Relaxed structures: P63/mmc Hf(0001) on P6/mmm TaB2(0001)

1 cell of Hf(0001) on 1 of TaB2(0001), with [2-1-10] along [11-20]; the film is strained by −3.2% and −3.2% in the plane and +1.2% along its normal. The learned potential PET-MAD placed the film on the substrate, for up to three pairs of terminations. DFT then relaxed up to 6 Å on each side of the interface, with the rest of the substrate held and the rest of the film rigid, and the same atoms of each slab alone.

The strained slab of P63/mmc Hf(0001) alone (Hf5), relaxed in r2SCAN+rVV10:
5
Lattice="3.082 0 0 -1.541 2.6691 0 0 0 24" pbc="T T F"
Hf 3.058 0.011 6.962
Hf 1.529 0.893 9.37
Hf -1.538 2.665 11.997
Hf 1.542 0.883 14.583
Hf 1.539 2.663 17.048
